Relaxed structures: Fm-3m MgO(100) on Amm2 KNbO3(100)

4 cells of MgO(100) on 2 of KNbO3(100), with [01-1] along [010]; the film is strained by −3.7% and −4.0% in the plane and +2.4% along its normal. The learned potential PET-MAD placed the film on the substrate, for up to three pairs of terminations. DFT then relaxed up to 6 Å on each side of the interface, with the rest of the substrate held and the rest of the film rigid, and the same atoms of each slab alone.

The interface (10 K, 36 Mg, 10 Nb and 66 O atoms), relaxed in r2SCAN+rVV10:
122
Lattice="-4.0121 4.025 0 -4.038 -4.025 0 0 0 53.76" pbc="T T F"
K -3.964 0.061 7.034
O -5.939 2.098 7.131
Nb -2.054 -2.048 8.885
O -4.005 -1.91 9.006
O -5.933 0.022 9.009
O -1.949 0.147 9.025
O -3.867 2.069 9.026
Nb -2.005 2.011 9.297
O -5.977 -1.949 11.139
K -8.046 0.001 11.092
K -4.016 0.008 11.119
O -5.964 2.078 11.196
Nb -2.086 -2.08 13.139
O -3.967 -1.966 13.139
O -5.991 0.064 13.139
O -1.966 0.064 13.139
Nb -2.074 1.945 13.139
O -3.954 2.059 13.139
O -5.982 -1.951 15.122
O -1.957 -1.951 15.122
K -4.038 -0.013 15.122
K -0.013 -0.013 15.122
Nb -2.086 -2.08 17.105
O -3.967 -1.966 17.105
O -5.991 0.064 17.105
O -1.966 0.064 17.105
Nb -2.074 1.945 17.105
O -3.954 2.059 17.105
O -5.982 -1.951 19.087
O -1.957 -1.951 19.087
K -4.038 -0.013 19.087
K -0.013 -0.013 19.087
Nb -2.086 -2.08 21.07
O -3.967 -1.966 21.07
O -5.991 0.064 21.07
O -1.966 0.064 21.07
Nb -2.074 1.945 21.07
O -3.954 2.059 21.07
O -5.98 -1.949 23.036
K -4.033 -4.021 23.08
K -4.026 -0.002 23.113
O -5.968 2.073 23.068
Nb -6.036 2.007 24.909
O -3.89 -1.952 25.147
O -5.974 0.139 25.149
O -1.912 0.03 25.166
O -3.986 2.111 25.168
Nb -2.04 1.977 25.272
K -8 0.049 27.041
O -5.948 -1.923 27.051
Mg -5.879 -1.867 29.194
O -3.861 -1.881 29.516
O -1.83 0.138 29.515
O -5.885 0.151 29.519
O -3.861 2.174 29.518
Mg -3.859 0.146 29.571
Mg -5.867 2.156 29.617
Mg -7.88 0.149 29.769
Mg -3.886 -1.854 31.731
Mg -5.858 0.125 31.731
O -3.858 0.146 31.711
Mg -1.858 0.167 31.73
Mg -3.831 2.147 31.73
O -5.865 2.158 31.721
O -5.878 -1.867 31.783
O -7.883 0.146 31.759
Mg -5.877 -1.867 33.891
O -3.861 -1.864 33.893
Mg -7.883 0.146 33.898
O -5.869 0.149 33.893
Mg -3.858 0.146 33.902
O -1.847 0.143 33.893
Mg -5.864 2.159 33.887
O -3.855 2.157 33.893
O -5.877 -1.866 36.048
Mg -3.864 -1.866 36.048
O -7.883 0.146 36.048
Mg -5.87 0.146 36.048
O -3.858 0.146 36.048
Mg -1.845 0.146 36.048
O -5.864 2.159 36.048
Mg -3.851 2.159 36.048
Mg -5.877 -1.866 38.191
O -3.864 -1.866 38.191
Mg -7.883 0.146 38.191
O -5.87 0.146 38.191
Mg -3.858 0.146 38.191
O -1.845 0.146 38.191
Mg -5.864 2.159 38.191
O -3.851 2.159 38.191
O -5.877 -1.866 40.335
Mg -3.864 -1.866 40.335
O -7.883 0.146 40.335
Mg -5.87 0.146 40.335
O -3.858 0.146 40.335
Mg -1.845 0.146 40.335
O -5.864 2.159 40.335
Mg -3.851 2.159 40.335
Mg -5.877 -1.868 42.482
O -3.865 -1.868 42.461
Mg -7.883 0.145 42.482
O -5.871 0.145 42.461
Mg -3.858 0.145 42.482
O -1.846 0.145 42.461
Mg -5.864 2.157 42.482
O -3.852 2.157 42.461
O -5.878 -1.869 44.601
Mg -3.866 -1.869 44.621
O -7.884 0.144 44.601
Mg -5.872 0.144 44.621
O -3.859 0.144 44.601
Mg -1.847 0.144 44.621
O -5.865 2.156 44.601
Mg -3.853 2.156 44.621
Mg -5.878 -1.87 46.758
O -3.865 -1.87 46.766
Mg -7.884 0.142 46.758
O -5.871 0.143 46.766
Mg -3.859 0.142 46.758
O -1.846 0.143 46.766
Mg -5.865 2.155 46.758
O -3.852 2.155 46.766

The strained slab of Fm-3m MgO(100) alone (36 Mg and 36 O atoms), relaxed in r2SCAN+rVV10:
72
Lattice="-4.0121 4.025 0 -4.038 -4.025 0 0 0 30.24" pbc="T T F"
Mg -5.87 -1.865 6.532
O -3.858 -1.865 6.496
Mg -7.877 0.148 6.532
O -5.864 0.148 6.496
Mg -3.852 0.148 6.532
O -1.839 0.148 6.496
Mg -5.857 2.16 6.532
O -3.845 2.16 6.496
O -5.87 -1.865 8.674
Mg -3.858 -1.865 8.668
O -7.877 0.148 8.674
Mg -5.864 0.148 8.668
O -3.851 0.148 8.674
Mg -1.839 0.148 8.668
O -5.857 2.16 8.674
Mg -3.845 2.16 8.668
Mg -5.87 -1.864 10.824
O -3.858 -1.864 10.825
Mg -7.876 0.148 10.824
O -5.864 0.148 10.825
Mg -3.851 0.148 10.824
O -1.839 0.148 10.825
Mg -5.857 2.161 10.824
O -3.845 2.161 10.825
O -5.87 -1.864 12.977
Mg -3.858 -1.864 12.977
O -7.876 0.148 12.977
Mg -5.864 0.148 12.977
O -3.851 0.148 12.977
Mg -1.839 0.148 12.977
O -5.857 2.161 12.977
Mg -3.845 2.161 12.977
Mg -5.87 -1.864 15.12
O -3.858 -1.864 15.12
Mg -7.876 0.148 15.12
O -5.864 0.148 15.12
Mg -3.851 0.148 15.12
O -1.839 0.148 15.12
Mg -5.857 2.161 15.12
O -3.845 2.161 15.12
O -5.87 -1.864 17.264
Mg -3.858 -1.864 17.264
O -7.876 0.148 17.264
Mg -5.864 0.148 17.264
O -3.851 0.148 17.264
Mg -1.839 0.148 17.264
O -5.857 2.161 17.264
Mg -3.845 2.161 17.264
Mg -5.871 -1.866 19.411
O -3.859 -1.865 19.39
Mg -7.877 0.147 19.411
O -5.865 0.147 19.39
Mg -3.852 0.147 19.411
O -1.84 0.147 19.39
Mg -5.858 2.159 19.411
O -3.846 2.16 19.39
O -5.872 -1.867 21.53
Mg -3.859 -1.867 21.549
O -7.878 0.146 21.53
Mg -5.865 0.146 21.549
O -3.853 0.146 21.53
Mg -1.84 0.146 21.549
O -5.859 2.158 21.53
Mg -3.846 2.158 21.549
Mg -5.872 -1.868 23.687
O -3.859 -1.868 23.695
Mg -7.878 0.145 23.687
O -5.865 0.145 23.695
Mg -3.853 0.145 23.687
O -1.84 0.145 23.695
Mg -5.859 2.157 23.687
O -3.846 2.157 23.695
